Relaxed structures from a DFT study of the aqueous cleavage of the Hf-O bond of Hf(OH)3-OHf(OH)3 (a cluster model of HfO2) by HF2⁻; 3 further explicit waters

They can include metastable forms and fragments. Learned potentials proposed many of the starting structures.

The reactants' complex (2 F, 13 H, 2 Hf and 10 O atoms, charge -1, singlet), relaxed in B3LYP-D4 in a continuum of water:
27
pbc="F F F"
O 2.723 -0.974 -0.594
Hf 0.471 -1.118 -0.982
O 0.559 -3.033 -0.371
O 0.762 -1.518 -2.933
O -1.501 -0.787 -0.981
Hf -2.839 -0.138 0.29
O -2.825 1.84 0.221
O -4.694 -0.805 -0.054
O -2.054 -0.643 2.09
F -0.414 2.793 -0.012
F 3.223 1.446 -0.334
O 0.518 -0.535 1.233
O 0.857 1.064 -1.317
O 1.475 1.94 1.648
H 3.05 -1.516 0.141
H 0.773 -3.366 0.51
H 0.531 -0.942 -3.674
H -1.929 2.275 0.137
H -4.93 -1.602 -0.549
H -2.345 -1.405 2.611
H 3.052 -0.018 -0.434
H -0.361 -0.613 1.689
H 0.878 0.373 1.455
H 1.785 1.333 -1.066
H 0.268 1.744 -0.838
H 2.213 1.839 0.999
H 0.754 2.364 1.116

The products' complex (2 F, 13 H, 2 Hf and 10 O atoms, charge -1, singlet), relaxed in B3LYP-D4 in a continuum of water:
27
pbc="F F F"
O -0.186 2.774 3.267
Hf 0.265 1.831 1.516
O 1.918 2.962 1.291
O 1.271 0.071 1.694
O -1.625 0.862 1.544
Hf -0.873 -1.955 -1.367
O 0.742 -2.824 -2.21
O -1.968 -3.629 -1.11
O -2.316 -0.511 -0.441
F -1.876 -1.474 -3.044
F -0.181 -1.992 0.549
O -0.355 2.238 -0.424
O 2.803 -0.123 -0.555
O 0.327 -0.038 -1.657
H -1.029 2.585 3.703
H 2.512 3.449 0.71
H 0.746 -0.716 1.441
H -2.844 0.055 -1.023
H -1.917 -4.262 -0.381
H 3.209 -1.002 -0.576
H 1.278 -0.104 -1.372
H 0.133 2.934 -0.887
H 2.365 -0.059 0.335
H 1.545 -2.377 -2.51
H -2.046 0.064 0.392
H -0.002 0.817 -1.249
H -1.897 0.422 2.362

An intermediate (2 F, 13 H, 2 Hf and 10 O atoms, charge -1, singlet), relaxed in B3LYP-D4 in a continuum of water:
27
pbc="F F F"
O 2.843 0.128 0.644
Hf 1.155 -1.12 -0.268
O 1.727 -2.732 0.795
O 2.287 -1.588 -1.869
O -0.664 -1.635 -0.908
Hf -2.423 -0.74 -1.003
O -4.044 -1.935 -0.584
O -1.918 1.23 -1.43
O -2.444 -0.161 1.012
F -2.841 -1.013 -2.974
F 2.23 2.533 0.263
O 0.121 -0.266 1.554
O 0.736 0.947 -1.116
O 0.845 2.184 2.429
H 2.733 1.132 0.522
H 1.488 -2.936 1.709
H 2.263 -1.162 -2.736
H -4.586 -2.319 -1.286
H -2.136 1.638 -2.279
H -3.034 -0.568 1.661
H 3.737 -0.104 0.351
H -0.883 -0.223 1.437
H 0.072 2.768 2.438
H 1.21 1.698 -0.658
H -0.229 1.181 -1.234
H 0.392 0.623 1.913
H 1.364 2.441 1.617

An intermediate (2 F, 13 H, 2 Hf and 10 O atoms, charge -1, singlet), relaxed in B3LYP-D4 in a continuum of water:
27
pbc="F F F"
O 2.018 -0.051 0.1
Hf 0.763 1.547 1.135
O 2.482 1.963 2.144
O 0.974 2.712 -0.486
O -0.886 0.564 0.12
Hf -1.176 -0.198 -1.927
O -1.562 -1.973 -0.896
O -1.548 -0.936 -3.793
O 0.865 -0.709 -2.075
F -3.097 0.471 -1.794
F -0.625 1.703 -2.521
O -0.393 2.743 2.282
O 0.36 -0.209 2.54
O -0.307 -2.462 1.379
H 1.59 -0.367 -0.784
H 3.328 1.527 1.977
H 0.447 2.492 -1.281
H -1.751 -2.776 -1.402
H -2.403 -0.875 -4.239
H 1.387 -0.319 -2.791
H 2.22 -0.846 0.616
H -0.587 2.593 3.217
H -1.547 0.205 0.732
H 1.054 -0.402 3.19
H 0.097 -1.09 2.12
H -0.899 -3.008 1.919
H -0.802 -2.298 0.518

An intermediate (2 F, 13 H, 2 Hf and 10 O atoms, charge -1, singlet), relaxed in B3LYP-D4 in a continuum of water:
27
pbc="F F F"
O -0.214 -1.391 2.9
Hf 0.715 -0.011 1.705
O 2.049 0.806 2.935
O 1.334 -1.594 0.546
O 1.214 1.153 -0.07
Hf 0.382 1.199 -2.069
O 0.387 3.2 -2.134
O -1.568 1.07 -0.932
O 2.151 0.878 -2.974
F -0.791 0.933 -3.672
F -2.25 -1.359 -1.191
O 0.212 -1.051 -1.782
O -1.001 1.132 1.646
O -2.192 -2.543 1.202
H -0.705 -1.11 3.685
H 2.879 0.394 3.214
H 1.166 -2.494 0.859
H -2.177 -2.069 0.335
H -1.971 0.148 -1.026
H 2.539 0.012 -3.16
H 0.505 3.859 -1.439
H 0.696 -1.348 -0.953
H 2.079 1.589 -0.012
H -1.753 0.844 2.183
H -1.439 1.182 0.059
H -1.499 -2.121 1.756
H -0.747 -1.307 -1.612

An intermediate (2 F, 13 H, 2 Hf and 10 O atoms, charge -1, singlet), relaxed in B3LYP-D4 in a continuum of water:
27
pbc="F F F"
O -0.017 -2.55 0.201
Hf -1.509 -1.13 0.237
O -1.876 -1.385 -1.754
O -3.323 -1.574 1.022
O -1.106 0.779 0.059
Hf 0.303 2.177 0.452
O 1.989 0.618 0.42
O 0.199 1.559 2.475
O 0.759 2.329 -1.568
F 1.806 3.47 0.975
F -1.024 3.683 0.557
O -0.836 -0.787 2.399
O 0.176 0.069 -3.027
O 1.881 -1.323 -1.352
H 0.423 -2.816 1.021
H -1.965 -2.252 -2.174
H -4.083 -1.804 0.469
H 1.983 -0.113 -0.277
H -0.375 0.124 2.523
H 1.598 2.688 -1.888
H -0.606 -0.37 -2.617
H -0.316 -1.45 2.876
H 0.912 1.727 3.105
H 1.228 -1.867 -0.841
H 0.319 0.906 -2.514
H 1.334 -0.885 -2.05
H 2.124 0.175 1.272

The products' complex (2 F, 13 H, 2 Hf and 10 O atoms, charge -1, singlet), relaxed in B3LYP-D4 in a continuum of water:
27
pbc="F F F"
O -0.227 2.792 3.218
Hf 0.277 1.84 1.478
O 1.927 2.954 1.308
O 1.287 0.08 1.656
O -1.602 0.854 1.545
Hf -0.881 -1.97 -1.371
O 0.723 -2.842 -2.232
O -1.974 -3.644 -1.104
O -2.313 -0.526 -0.428
F -1.903 -1.486 -3.036
F -0.168 -2.001 0.536
O -0.348 2.233 -0.46
O 2.801 -0.133 -0.598
O 0.319 -0.056 -1.683
H -1.086 2.592 3.614
H 2.605 3.627 1.22
H 0.759 -0.709 1.415
H -2.848 0.04 -1.004
H -1.916 -4.279 -0.379
H 3.206 -1.014 -0.611
H 1.272 -0.121 -1.405
H 0.135 2.924 -0.934
H 2.367 -0.061 0.295
H 1.525 -2.396 -2.535
H -2.035 0.05 0.402
H -0.006 0.802 -1.279
H -1.896 0.449 2.372
